Relaxed point defects in NaRhSSe (R3m)

Each is one defect in a periodic cell, named by the atoms that it adds and removes. Nearby atoms may have rearranged, and its site needn't be the most stable one. Unless it was free, the lattice is the bulk crystal's, which may come from another functional.

Rh in place of one Se atom (Na12Rh13S12Se11, charge -1), loosely relaxed in r2SCAN+rVV10:
48
Lattice="-7.3605 2.1248 -6.3788 -1.8401 -7.4368 -6.3788 -9.2006 1.0624 6.3788" pbc="T T T"
Na -9.199 -5.306 -12.688
Rh -9.204 -3.179 -9.78
Rh -9.195 -5.304 -8.569
Se -5.543 -5.305 -8.432
Se -11.019 -2.146 -8.416
Se -7.368 -2.141 -8.433
Na -12.91 -1.077 -6.355
Na -14.714 -4.266 -6.301
Na -10.985 -4.282 -6.342
Na -7.413 -4.281 -6.34
Na -3.677 -4.239 -6.301
Na -9.21 -1.075 -6.3
Na -5.51 -1.062 -6.299
S -11.118 -0.045 -4.578
S -7.366 -6.366 -4.507
S -3.662 -6.381 -4.512
S -16.585 -3.195 -4.516
S -12.873 -3.204 -4.529
S -9.201 -3.194 -4.506
S -5.521 -3.184 -4.518
S -7.359 0.024 -4.512
Rh -14.721 -2.124 -3.362
Rh -9.201 1.064 -3.395
Rh -5.522 1.065 -3.401
Rh -12.881 -5.309 -3.328
Rh -9.201 -5.309 -3.322
Rh -5.512 -5.306 -3.344
Rh -11.044 -2.122 -3.341
Rh -7.358 -2.115 -3.346
Rh -3.674 -2.119 -3.337
Rh -12.884 1.063 -3.343
Se -12.89 -1.063 -2.055
Se -9.191 -1.044 -2.059
Se -11.025 2.129 -2.063
Se -11.038 -4.237 -2.016
Se -7.355 -4.243 -2.038
Se -1.843 -1.058 -2.017
Se -5.534 -1.027 -2.04
Se -14.712 2.127 -2.017
Na -10.99 0.041 -0.015
Na -7.36 0.067 0.044
Na -9.215 -3.167 0.075
Na -3.698 0.001 0.078
S -11.045 -2.017 1.821
S -12.797 1.011 1.823
S -7.376 -2.109 1.853
S -9.197 1.072 1.885
Rh -9.2 -1.054 3.051

Rh in place of one Na atom (Na11Rh13S12Se12, charge +2), loosely relaxed in r2SCAN+rVV10:
48
Lattice="-7.3605 2.1248 -6.3788 -1.8401 -7.4368 -6.3788 -9.2006 1.0624 6.3788" pbc="T T T"
Rh -9.198 -5.306 -12.734
Rh -9.224 -3.21 -9.822
Se -9.215 -5.32 -8.531
Se -5.575 -5.304 -8.475
Se -11.036 -2.16 -8.458
Se -7.383 -2.171 -8.479
Na -9.215 -1.096 -6.36
Na -14.688 -4.316 -6.272
Na -11.02 -4.267 -6.304
Na -7.36 -4.25 -6.297
Na -3.674 -4.253 -6.334
Na -12.895 -1.065 -6.322
Na -5.517 -1.053 -6.328
S -3.419 -6.547 -4.823
S -16.802 -3.33 -4.775
S -7.373 0.3 -4.829
S -7.365 -6.399 -4.495
S -12.861 -3.196 -4.493
S -9.219 -3.178 -4.483
S -5.463 -3.149 -4.502
S -11.102 -0.041 -4.468
Rh -9.19 1.066 -3.466
Rh -14.69 -2.104 -3.366
Rh -5.547 1.055 -3.442
Rh -12.871 -5.303 -3.299
Rh -9.183 -5.308 -3.273
Rh -5.576 -5.261 -3.322
Rh -7.349 -2.194 -3.305
Rh -11.055 -2.1 -3.294
Rh -3.679 -2.125 -3.298
Rh -12.873 1.042 -3.294
Se -7.338 -4.241 -2.092
Se -12.934 -1.091 -2.05
Se -9.173 -1.039 -2.069
Se -5.541 -1.035 -2.074
Se -11.002 2.147 -2.08
Se -11.024 -4.388 -1.891
Se -1.701 -0.981 -1.907
Se -14.817 2.195 -1.919
Na -3.719 0.007 0.013
Na -9.245 -3.129 0.108
Na -10.996 0.025 0.068
Na -7.368 0.023 0.066
S -11.047 -2.075 1.879
S -7.359 -2.105 1.881
S -12.836 1.034 1.883
S -9.183 1.075 1.921
Rh -9.188 -1.052 3.078

One Na vacancy (Na22Rh23S23Se23, charge -1), relaxed in r2SCAN+rVV10:
91
Lattice="-11.0407 2.1248 -6.3788 0 -2.1248 -12.7576 -9.2006 -9.5616 0" pbc="T T T"
S -18.413 -8.508 -17.262
S -12.879 -5.292 -17.301
S -11.042 -2.117 -17.255
Rh -16.576 -7.445 -16.108
Rh -12.882 -7.434 -16.137
Rh -14.727 -4.251 -16.119
Rh -11.041 -4.238 -16.099
Rh -9.206 -1.062 -16.097
Se -16.552 -9.56 -14.808
Se -12.873 -9.556 -14.844
Se -14.705 -6.371 -14.82
Se -11.037 -6.407 -14.825
Se -12.892 -3.196 -14.81
Se -9.199 -3.197 -14.798
Se -5.502 -3.188 -14.819
Se -11.045 -0.001 -14.803
Na -10.999 -8.581 -12.71
Na -7.407 -8.586 -12.71
Na -18.396 -8.504 -12.714
Na -14.695 -8.512 -12.72
Na -16.552 -5.314 -12.722
Na -12.868 -5.333 -12.717
Na -9.2 -5.332 -12.712
Na -5.523 -5.319 -12.71
Na -11.048 -2.134 -12.713
Na -7.334 -2.131 -12.714
Na -3.57 -2.128 -12.72
S -11.035 -10.628 -10.879
S -16.548 -7.436 -10.938
S -12.866 -7.45 -10.914
S -9.202 -7.443 -10.907
S -5.536 -7.446 -10.92
S -11.039 -4.254 -10.921
S -7.361 -4.253 -10.919
S -14.713 -4.248 -10.923
S -3.683 -4.246 -10.909
S -12.881 -1.064 -10.932
S -9.196 -1.07 -10.938
S -5.485 -1.077 -10.933
Rh -18.398 -6.373 -9.754
Rh -11.036 0.004 -9.754
Rh -7.363 0.005 -9.765
Rh -12.871 -9.568 -9.721
Rh -9.203 -9.569 -9.723
Rh -14.717 -6.376 -9.747
Rh -11.04 -6.376 -9.732
Rh -7.365 -6.376 -9.733
Rh -12.877 -3.183 -9.744
Rh -9.201 -3.185 -9.745
Rh -5.522 -3.185 -9.734
Rh -1.838 -3.185 -9.724
Se -16.557 -5.313 -8.454
Se -11.039 -2.118 -8.451
Se -7.369 -2.11 -8.453
Se -9.196 1.063 -8.478
Se -14.748 -8.491 -8.44
Se -11.045 -8.493 -8.424
Se -7.358 -8.497 -8.428
Se -12.883 -5.308 -8.443
Se -9.203 -5.306 -8.439
Se -5.525 -5.314 -8.441
Se -14.713 -2.115 -8.446
Se -3.691 -2.124 -8.427
Na -16.661 -7.442 -6.336
Na -12.901 -7.438 -6.342
Na -9.195 -7.431 -6.331
Na -3.689 -4.252 -6.332
Na -14.724 -4.236 -6.331
Na -11.042 -4.231 -6.332
Na -7.375 -4.229 -6.342
Na -5.538 -1.051 -6.33
Na -1.844 -1.06 -6.338
Na -12.836 -0.973 -6.327
Na -9.248 -0.969 -6.333
S -9.195 -9.561 -4.555
S -11.042 -6.369 -4.563
S -7.348 -6.365 -4.557
S -3.684 0.001 -4.552
S -14.741 -6.377 -4.549
S -5.533 -3.189 -4.548
S -9.201 -3.147 -4.548
S -7.366 0 -4.52
Rh -14.72 -8.499 -3.361
Rh -11.034 -8.498 -3.377
Rh -9.198 -5.316 -3.386
Rh -5.515 -5.309 -3.364
Rh -3.665 -2.116 -3.374
Rh -7.357 -2.124 -3.348
Se -9.197 -7.432 -2.098
Se -7.364 -4.262 -2.069
Se -1.828 -1.057 -2.091
